Relaxed structures: P-6m2 NbN(10-10) on Im-3 IrP3(100)

8 cells of NbN(10-10) on 1 of IrP3(100), with [1-21-3] along [001]; the film is strained by −1.3% and −3.8% in the plane and +1.5% along its normal. The learned potential PET-MAD placed the film on the substrate, for up to three pairs of terminations. DFT then relaxed up to 6 Å on each side of the interface, with the rest of the substrate held and the rest of the film rigid, and the same atoms of each slab alone.

The interface (24 Ir, 40 N, 40 Nb and 72 P atoms), relaxed in r2SCAN+rVV10:
176
Lattice="8.0195 0 0 0 8.0195 0 0 0 50.4" pbc="T T F"
P 8.014 2.872 7.487
P 8.017 5.144 7.481
P 2.932 0 8.149
P 5.08 0.001 8.148
P 4.004 2.99 8.397
P 4.005 5.03 8.4
Ir 1.95 2.015 8.92
Ir 6.06 2.014 8.922
Ir 1.949 6.005 8.92
Ir 6.061 6.006 8.922
P 8.017 1.093 9.756
P 1.126 4.01 9.79
P 6.882 4.009 9.79
P 8.016 6.927 9.752
P 2.884 1.181 10.862
P 5.126 1.181 10.864
P 2.885 6.838 10.863
P 5.126 6.838 10.865
P 1.169 4.01 12.014
P 6.849 4.011 12.014
P 0.001 1.115 12.08
P 0 6.907 12.081
Ir 2.005 2.005 12.884
Ir 6.015 2.005 12.884
Ir 2.005 6.015 12.884
Ir 6.015 6.015 12.884
P 4.01 2.895 13.721
P 4.01 5.125 13.721
P 2.841 0 13.774
P 5.178 0 13.774
P 1.115 2.841 14.889
P 6.904 2.841 14.889
P 1.115 5.178 14.889
P 6.904 5.178 14.889
P 2.841 0 16.004
P 5.178 0 16.004
P 4.01 2.895 16.058
P 4.01 5.125 16.058
Ir 2.005 2.005 16.894
Ir 6.015 2.005 16.894
Ir 2.005 6.015 16.894
Ir 6.015 6.015 16.894
P 0 1.115 17.73
P 0 6.904 17.73
P 1.169 4.01 17.784
P 6.851 4.01 17.784
P 2.895 1.169 18.899
P 5.125 1.169 18.899
P 2.895 6.851 18.899
P 5.125 6.851 18.899
P 1.169 4.01 20.014
P 6.851 4.01 20.014
P 0 1.115 20.067
P 0 6.904 20.067
Ir 2.005 2.005 20.904
Ir 6.015 2.005 20.904
Ir 2.005 6.015 20.904
Ir 6.015 6.015 20.904
P 4.01 2.895 21.74
P 4.01 5.125 21.74
P 2.841 0 21.793
P 5.178 0 21.793
P 1.115 2.841 22.908
P 6.904 2.841 22.908
P 1.115 5.178 22.908
P 6.904 5.178 22.908
P 2.841 0 24.024
P 5.178 0 24.024
P 4.01 2.895 24.077
P 4.01 5.125 24.077
Ir 2.005 2.005 24.913
Ir 6.015 2.005 24.913
Ir 2.005 6.015 24.913
Ir 6.015 6.015 24.913
P 0 1.113 25.664
P 0 6.906 25.664
P 1.168 4.009 25.783
P 6.851 4.01 25.783
P 2.903 1.168 26.958
P 5.115 1.17 26.959
P 2.904 6.85 26.959
P 5.117 6.852 26.958
P 0 1.104 27.94
P 8.018 6.916 27.94
P 1.194 4.012 28.003
P 6.825 4.008 28.003
Ir 1.927 1.978 28.938
Ir 6.089 1.98 28.935
Ir 1.93 6.04 28.935
Ir 6.092 6.042 28.939
P 2.504 0.004 30.002
P 4.014 2.716 29.973
P 4.005 5.304 29.973
P 5.516 8.016 30.002
P 0.008 2.634 30.223
P 8.011 5.387 30.224
N 2.021 0.002 31.658
N 5.998 -0.001 31.658
N 4.014 2.095 31.662
N 4.005 5.925 31.662
N 0.005 2.035 31.816
N 8.015 5.986 31.816
N 1.993 4.012 31.969
N 6.027 4.008 31.969
Nb 4.01 0.001 32.501
Nb 0 0.001 32.573
Nb 2.018 2.036 32.584
Nb 6.005 2.038 32.582
Nb 4.01 4.01 32.614
Nb 2.014 5.982 32.582
Nb 6.002 5.984 32.584
Nb 0 4.01 32.665
N 5.008 0.998 34.243
N 3.012 7.023 34.243
N 1.008 0.998 34.263
N 3.011 2.994 34.302
N 7.019 2.998 34.324
N 1 5.023 34.324
N 5.009 5.027 34.302
N 7.011 7.023 34.263
Nb 3.013 0.995 35.146
Nb 5.006 7.026 35.146
Nb 7.019 0.996 35.155
Nb 1.009 3.001 35.181
Nb 5.015 3.002 35.17
Nb 3.005 5.019 35.17
Nb 7.01 5.02 35.181
Nb 1.001 7.024 35.155
N 2.006 0 36.874
N 6.015 0 36.874
N 0.001 2.005 36.874
N 4.011 2.005 36.874
N 2.006 4.01 36.874
N 6.015 4.01 36.874
N 0.001 6.015 36.874
N 4.011 6.015 36.874
Nb 4.008 0.001 37.752
Nb 8.018 0.001 37.752
Nb 2.003 2.006 37.752
Nb 6.013 2.006 37.752
Nb 4.008 4.011 37.752
Nb 8.018 4.011 37.752
Nb 2.003 6.016 37.752
Nb 6.013 6.016 37.752
N 0.999 1.005 39.468
N 5.008 1.005 39.468
N 3.004 3.01 39.468
N 7.013 3.01 39.468
N 0.999 5.015 39.468
N 5.008 5.015 39.468
N 3.004 7.02 39.468
N 7.013 7.02 39.468
Nb 3.004 1.005 40.35
Nb 7.014 1.005 40.35
Nb 0.999 3.01 40.35
Nb 5.009 3.01 40.35
Nb 3.004 5.015 40.35
Nb 7.014 5.015 40.35
Nb 0.999 7.02 40.35
Nb 5.009 7.02 40.35
N 2.002 0.002 42.035
N 6.012 0.002 42.035
N 4.007 2.007 42.035
N 8.017 2.007 42.035
N 2.002 4.012 42.035
N 6.012 4.012 42.035
N 4.007 6.017 42.035
N 8.017 6.017 42.035
Nb 0 0.007 42.94
Nb 4.009 0.007 42.94
Nb 2.005 2.012 42.94
Nb 6.014 2.012 42.94
Nb 0 4.016 42.94
Nb 4.009 4.016 42.94
Nb 2.005 6.021 42.94
Nb 6.014 6.021 42.94

The slab of Im-3 IrP3(100) alone (24 Ir and 72 P atoms), relaxed in r2SCAN+rVV10:
96
Lattice="8.0195 0 0 0 8.0195 0 0 0 35.84" pbc="T T F"
P 8.014 2.872 6.51
P 8.017 5.144 6.505
P 2.932 0 7.172
P 5.08 0.001 7.172
P 4.004 2.99 7.421
P 4.005 5.03 7.424
Ir 1.95 2.015 7.943
Ir 6.06 2.014 7.945
Ir 1.949 6.005 7.943
Ir 6.061 6.006 7.946
P 8.017 1.093 8.779
P 1.126 4.01 8.814
P 6.882 4.009 8.814
P 8.016 6.927 8.776
P 2.884 1.181 9.885
P 5.126 1.181 9.887
P 2.885 6.838 9.886
P 5.126 6.838 9.889
P 1.169 4.01 11.038
P 6.849 4.011 11.037
P 0.001 1.115 11.104
P 0 6.907 11.104
Ir 2.005 2.005 11.908
Ir 6.015 2.005 11.908
Ir 2.005 6.015 11.908
Ir 6.015 6.015 11.908
P 4.01 2.895 12.744
P 4.01 5.125 12.744
P 2.841 0 12.797
P 5.178 0 12.797
P 1.115 2.841 13.912
P 6.904 2.841 13.912
P 1.115 5.178 13.912
P 6.904 5.178 13.912
P 2.841 0 15.028
P 5.178 0 15.028
P 4.01 2.895 15.081
P 4.01 5.125 15.081
Ir 2.005 2.005 15.917
Ir 6.015 2.005 15.917
Ir 2.005 6.015 15.917
Ir 6.015 6.015 15.917
P 0 1.115 16.754
P 1.169 4.01 16.807
P 6.851 4.01 16.807
P 0 6.904 16.754
P 2.895 1.169 17.922
P 5.125 1.169 17.922
P 2.895 6.851 17.922
P 5.125 6.851 17.922
P 1.169 4.01 19.037
P 6.851 4.01 19.037
P 0 1.115 19.091
P 0 6.904 19.091
Ir 2.005 2.005 19.927
Ir 6.015 2.005 19.927
Ir 2.005 6.015 19.927
Ir 6.015 6.015 19.927
P 2.841 0 20.817
P 5.178 0 20.817
P 4.01 2.895 20.763
P 4.01 5.125 20.763
P 1.115 2.841 21.932
P 6.904 2.841 21.932
P 1.115 5.178 21.932
P 6.904 5.178 21.932
P 2.841 0 23.047
P 5.178 0 23.047
P 4.01 2.895 23.1
P 4.01 5.125 23.1
Ir 2.005 2.005 23.937
Ir 6.015 2.005 23.937
Ir 2.005 6.015 23.937
Ir 6.015 6.015 23.937
P 0 1.114 24.75
P 0 6.906 24.749
P 1.167 4.01 24.801
P 6.853 4.01 24.801
P 2.885 1.176 25.973
P 5.135 1.176 25.973
P 2.884 6.843 25.973
P 5.135 6.844 25.973
P 1.134 4.01 27.034
P 6.886 4.01 27.034
P 0 1.096 27.073
P 0 6.925 27.073
Ir 1.944 2.013 27.935
Ir 6.075 2.013 27.935
Ir 1.944 6.007 27.935
Ir 6.076 6.008 27.935
P 4.01 3.001 28.488
P 4.01 5.019 28.489
P 2.937 0 28.743
P 5.082 0 28.743
P 0 2.934 29.353
P 0 5.086 29.352

The strained slab of P-6m2 NbN(10-10) alone (40 N and 40 Nb atoms), relaxed in r2SCAN+rVV10:
80
Lattice="8.0195 0 0 0 8.0195 0 0 0 25.6" pbc="T T F"
N 2.005 0.004 7.257
N 6.015 0.004 7.257
N 0 2.009 7.257
N 4.01 2.009 7.257
N 2.005 4.013 7.257
N 6.015 4.013 7.257
N 0 6.018 7.257
N 4.01 6.018 7.258
Nb 0 0.004 7.893
Nb 4.01 0.004 7.893
Nb 2.005 2.009 7.893
Nb 6.015 2.009 7.893
Nb 0 4.014 7.893
Nb 4.01 4.014 7.893
Nb 2.005 6.019 7.893
Nb 6.015 6.019 7.893
N 1.003 1.007 9.658
N 5.012 1.007 9.658
N 3.007 3.011 9.658
N 7.017 3.012 9.658
N 1.003 5.016 9.658
N 5.012 5.016 9.658
N 3.007 7.021 9.658
N 7.017 7.021 9.658
Nb 3.008 1.006 10.533
Nb 7.018 1.006 10.533
Nb 1.003 3.011 10.533
Nb 5.013 3.011 10.533
Nb 3.008 5.016 10.533
Nb 7.017 5.016 10.533
Nb 1.003 7.021 10.533
Nb 5.013 7.021 10.533
N 2.005 0.005 12.26
N 6.014 0.005 12.26
N 0 2.01 12.26
N 4.01 2.01 12.26
N 2.005 4.015 12.26
N 6.014 4.015 12.26
N 0 6.02 12.26
N 4.01 6.02 12.26
Nb 4.007 0.006 13.137
Nb 8.017 0.006 13.137
Nb 2.002 2.011 13.137
Nb 6.012 2.011 13.137
Nb 4.007 4.016 13.137
Nb 8.017 4.016 13.137
Nb 2.002 6.021 13.137
Nb 6.012 6.021 13.137
N 0.998 1.01 14.854
N 5.008 1.01 14.854
N 3.003 3.015 14.854
N 7.013 3.015 14.854
N 0.998 5.019 14.854
N 5.008 5.019 14.854
N 3.003 7.024 14.854
N 7.013 7.024 14.854
Nb 3.003 1.01 15.736
Nb 7.013 1.01 15.736
Nb 0.998 3.014 15.736
Nb 5.008 3.014 15.736
Nb 3.003 5.019 15.736
Nb 7.013 5.019 15.736
Nb 0.998 7.024 15.736
Nb 5.008 7.024 15.736
N 2.002 0.007 17.421
N 6.011 0.007 17.421
N 4.006 2.012 17.421
N 8.016 2.012 17.421
N 2.002 4.017 17.421
N 6.011 4.017 17.421
N 4.006 6.021 17.421
N 8.016 6.021 17.421
Nb 4.008 0.011 18.326
Nb 8.018 0.011 18.326
Nb 2.004 2.016 18.326
Nb 6.013 2.016 18.326
Nb 4.008 4.021 18.326
Nb 8.018 4.021 18.326
Nb 2.004 6.026 18.326
Nb 6.013 6.026 18.326
